Relaxed structures from a DFT study of gaseous RhCp(CNMe); name: (cyclopentadienyl)(methyl isocyanide)rhodium

They can include metastable forms and fragments. An ion may have rearranged or come apart. Learned potentials proposed many of the starting structures.

The neutral form of RhCp(CNMe) (7 C, 8 H, 1 N and 1 Rh atoms, triplet), relaxed in ωB97X-D3(BJ):
17
pbc="F F F"
Rh 0.23 -0.964 0.17
C 2.215 -1.652 -0.633
C 2.47 -0.562 0.257
C 1.873 0.608 -0.293
C 1.25 0.248 -1.526
C 1.463 -1.144 -1.738
H 2.584 -2.672 -0.522
H 3.039 -0.612 1.185
H 1.893 1.604 0.149
H 0.71 0.92 -2.192
H 1.126 -1.717 -2.601
C -1.432 -0.109 0.754
N -2.383 0.494 1.055
C -3.533 1.242 1.413
H -4.149 0.664 2.117
H -3.231 2.186 1.889
H -4.127 1.466 0.515

The cation of RhCp(CNMe) (7 C, 8 H, 1 N and 1 Rh atoms, charge +1, doublet), relaxed in ωB97X-D3(BJ):
17
pbc="F F F"
Rh 0.253 -0.977 0.433
C 2.464 -0.646 0.257
C 1.702 0.335 -0.427
C 0.946 -0.34 -1.485
C 1.258 -1.721 -1.43
C 2.111 -1.918 -0.296
H 3.128 -0.473 1.104
H 1.718 1.409 -0.244
H 0.305 0.15 -2.218
H 0.853 -2.501 -2.075
H 2.489 -2.882 0.047
C -1.288 0.261 0.754
N -2.158 0.999 0.915
C -3.242 1.906 1.127
H -2.949 2.642 1.888
H -3.472 2.415 0.181
H -4.118 1.339 1.47

The anion of RhCp(CNMe) (7 C, 8 H, 1 N and 1 Rh atoms, charge -1, doublet), relaxed in ωB97X-D3(BJ):
17
pbc="F F F"
Rh 0.169 -0.531 0.311
C 2.154 -1.497 -0.506
C 2.489 -0.291 0.19
C 1.914 0.804 -0.514
C 1.2 0.275 -1.634
C 1.361 -1.144 -1.632
H 2.461 -2.506 -0.227
H 3.102 -0.222 1.091
H 2.001 1.858 -0.246
H 0.646 0.856 -2.372
H 0.941 -1.837 -2.363
C -1.605 -0.342 0.625
N -2.81 -0.222 0.866
C -3.379 0.963 1.478
H -3.886 0.698 2.423
H -2.616 1.733 1.697
H -4.142 1.407 0.813
